Relaxed structures from a DFT study of an N dangling bond (backed by two Si) near the interface of Si3N4 on Si(001)

They can include metastable forms and reference structures, such as a clean host or a free molecule. Learned potentials proposed many of the starting structures, and made any amorphous part.

A reaction's end (H18N72Si163), relaxed in HSE06:
253
Lattice="11.5491 0 0 0 11.5491 0 0.5542 0.4135 28.1478" pbc="T T T"
N 6.871 3.53 0.036
Si 6.562 8.942 0.033
N 11.416 5.007 0.109
N 6.554 10.629 0.123
H 0.099 5.98 0.261
N 4.047 3.939 0.47
N 4.158 0.219 0.573
Si 9.714 0.451 0.801
Si 9.931 4.549 0.985
Si 9.72 8.472 0.959
Si 2.492 3.46 1.147
Si 5.648 3.799 1.217
Si 2.551 11.517 1.236
Si 2.823 7.722 1.348
Si 5.644 11.406 1.412
Si 5.217 7.831 1.556
Si 9.967 2.362 2.22
Si 2.132 5.657 2.349
Si 9.777 6.389 2.371
Si 5.892 5.805 2.513
Si 9.636 10.202 2.482
Si 5.993 1.912 2.577
Si 2.172 9.639 2.584
Si 2.271 1.802 2.705
Si 5.719 9.676 2.934
Si 8.037 2.157 3.726
Si 0.189 6.053 3.702
Si 0.203 2.145 3.789
Si 7.881 6.049 3.773
Si 0.103 9.881 3.769
Si 3.971 5.77 3.889
Si 7.83 9.847 3.954
Si 4.149 1.928 4.058
Si 3.844 9.736 4.227
Si 0.183 4.106 5.11
Si 7.932 4.076 5.117
Si 0.17 7.924 5.142
Si 0.166 0.222 5.195
Si 7.896 0.268 5.228
Si 7.857 7.885 5.242
Si 4.049 3.925 5.303
Si 3.952 7.698 5.318
Si 4.008 0.123 5.5
Si 9.829 4.056 6.518
Si 9.811 0.178 6.604
Si 2.063 4.03 6.563
Si 6.023 4.029 6.561
Si 2.023 7.846 6.613
Si 5.933 7.837 6.599
Si 9.812 7.858 6.554
Si 2.013 0.202 6.691
Si 6.016 0.185 6.688
Si 9.813 2.149 7.919
Si 9.813 5.947 7.937
Si 5.979 2.147 7.982
Si 2.038 2.153 7.987
Si 2.054 5.931 7.958
Si 5.97 5.93 7.958
Si 2.068 9.766 7.976
Si 5.974 9.753 7.975
Si 9.808 9.766 7.953
Si 7.911 2.15 9.319
Si 4.008 2.154 9.294
Si 7.888 5.947 9.312
Si 11.712 5.931 9.338
Si 4.009 5.956 9.282
Si 7.886 9.737 9.341
Si 4.021 9.772 9.305
Si 11.687 2.15 9.351
Si 11.717 9.744 9.354
Si 4.018 0.184 10.593
Si 7.892 0.182 10.603
Si 11.717 0.175 10.628
Si 3.999 4.071 10.678
Si 7.881 4.066 10.717
Si 11.717 4.061 10.743
Si 4.015 7.843 10.697
Si 7.872 7.817 10.74
Si 11.726 7.815 10.748
Si 5.95 0.221 11.92
Si 2.107 0.202 11.957
Si 5.913 4.085 12.042
Si 9.799 11.671 11.968
Si 2.113 4.079 12.096
Si 9.798 4.073 12.092
Si 2.12 7.828 12.12
Si 5.917 7.825 12.099
Si 9.795 7.782 12.11
Si 5.885 2.126 13.31
Si 9.811 2.06 13.265
Si 2.071 9.852 13.328
Si 5.975 9.868 13.273
Si 2.151 2.102 13.35
Si 9.795 9.757 13.355
Si 2.14 5.929 13.601
Si 5.882 5.911 13.561
Si 9.803 5.917 13.596
Si 7.857 2.021 14.524
Si 11.734 2.02 14.588
Si 4.045 10.018 14.568
Si 7.857 9.739 14.673
Si 11.708 9.776 14.714
Si 4.032 2.187 14.79
Si 7.811 5.842 14.924
Si 11.763 5.927 14.989
Si 4.026 5.923 15.115
Si 7.865 11.724 15.915
Si 4.109 8.22 15.976
Si 11.644 11.725 16.014
Si 4.003 0.273 16.125
Si 7.887 3.733 16.084
Si 11.734 3.788 16.089
Si 7.772 7.868 16.14
Si 11.837 7.981 16.251
Si 4.003 3.803 16.569
H 9.617 9.805 17.114
Si 9.697 0.649 17.293
Si 9.823 3.119 17.274
Si 9.737 8.316 17.306
Si 2.35 8.695 17.406
Si 6.031 11.688 17.36
Si 1.981 11.798 17.409
Si 5.905 8.529 17.453
Si 6.184 3.204 17.646
Si 1.82 3.297 17.729
N 6.093 10.13 18.159
N 2.099 10.256 18.267
N 6.262 1.534 18.455
N 1.635 1.655 18.471
N 2.777 7.436 18.544
N 5.65 7.389 18.74
N 9.845 4.003 18.854
N 1.364 4.536 18.922
H 6.413 6.736 18.87
H 11.594 7.168 18.883
H 6.848 10.097 18.852
N 6.7 4.285 18.982
N 4.05 5.097 19.439
Si 4.179 6.837 19.407
N 11.135 9.844 19.446
Si 9.984 11.178 19.424
Si 1.361 7.33 19.533
Si 8.299 4.092 19.634
Si 9.815 8.724 19.613
Si 11.371 4.244 19.755
Si 1.233 10.157 19.803
Si 0.689 1.368 20.025
N 10.626 0.962 20.11
N 8.77 10.091 20.136
Si 6.394 1.645 20.191
Si 5.411 4.338 20.206
Si 2.488 4.885 20.257
N 1.643 8.728 20.543
H 8.806 1.919 20.563
N 7.954 2.522 20.586
N 0.575 2.955 20.665
N 5.23 2.748 20.765
N 1.758 6.324 20.81
N 1.575 11.547 20.812
H 4.002 10.228 20.882
N 9.289 7.758 20.985
H 6.149 8.682 21.027
N 8.402 5.034 21.07
N 4.16 7.176 21.182
N 10.951 5.064 21.261
N 6.006 0.558 21.5
Si 2.58 7.722 21.523
H 6.5 5.893 21.602
Si 8.364 9.227 21.597
N 5.814 5.157 21.673
Si 9.615 6.162 21.682
N 6.636 9.226 21.736
N 3.127 4.376 21.805
N 3.997 10.409 21.885
Si 11.27 3.477 22.028
Si 8.34 3.64 22.034
Si 4.918 1.797 22.18
Si 4.291 5.716 22.211
Si 2.652 11.489 22.206
N 3.205 1.586 22.343
Si 5.705 10.565 22.294
N 9.791 2.795 22.387
H 11.597 8.709 22.447
Si 2.519 3.11 22.82
H 11.025 11.592 22.802
N 11.31 7.94 23.04
N 2.415 8.081 23.11
N 0.835 3.047 23.215
N 8.979 9.54 23.231
N 9.278 6.416 23.412
N 7.999 3.81 23.718
N 5.462 2.026 23.83
Si 9.823 8.085 23.822
N 2.101 10.855 23.792
N 10.895 11.541 23.811
N 8.233 0.943 23.863
Si 9.122 2.407 23.911
N 4.227 5.947 23.918
Si 1.115 7.427 23.933
N 6.066 10.818 24.001
N 1.377 5.787 24.102
Si 9.242 11.076 24.181
H 4.423 7.926 24.253
Si 2.666 9.264 24.298
N 3.094 3.52 24.367
Si 6.602 0.87 24.457
H 0.617 5.272 24.535
Si 8.399 5.334 24.492
Si 2.841 5.193 24.748
N 4.298 8.835 24.686
Si 12.005 2.752 24.839
Si 0.807 11.548 24.766
N 7.046 6.293 24.899
Si 5.496 5.64 25.024
N 10.295 2.525 25.07
Si 4.473 2.788 25.073
N 1.403 8.449 25.31
Si 5.563 9.767 25.286
N 1.304 1.489 25.534
N 10.102 8.401 25.544
N 5.238 4.137 25.791
N 11.96 4.088 25.906
N 8.81 10.832 25.854
N 9.126 4.89 26.015
N 11.893 10.723 26.139
N 6.585 0.998 26.194
Si 11.664 9.048 26.248
N 3.936 1.721 26.315
Si 10.321 3.73 26.254
N 6.986 8.833 26.282
Si 8.822 9.221 26.349
N 2.823 5.329 26.489
Si 6.772 7.069 26.452
N 4.763 10.57 26.527
N 5.196 6.513 26.57
Si 2.317 1.712 26.941
Si 5.047 0.623 27.005
H 4.037 10.035 26.981
Si 8.008 11.927 27.039
Si 4.447 5.055 27.074
Si 1.43 4.566 27.166
H 10.259 3.245 27.634
Si 8.591 5.082 27.686
N 7.793 6.58 27.698
Si 11.999 11.078 27.818
N 9.037 1.317 27.905
N 2.076 3.175 27.94
N 11.6 9.257 28.014
N 2.039 11.881 27.996
H 7.764 2.977 28.13
H 8.387 7.312 28.075
H 2.993 8.322 28.068
N 8.844 8.995 28.057
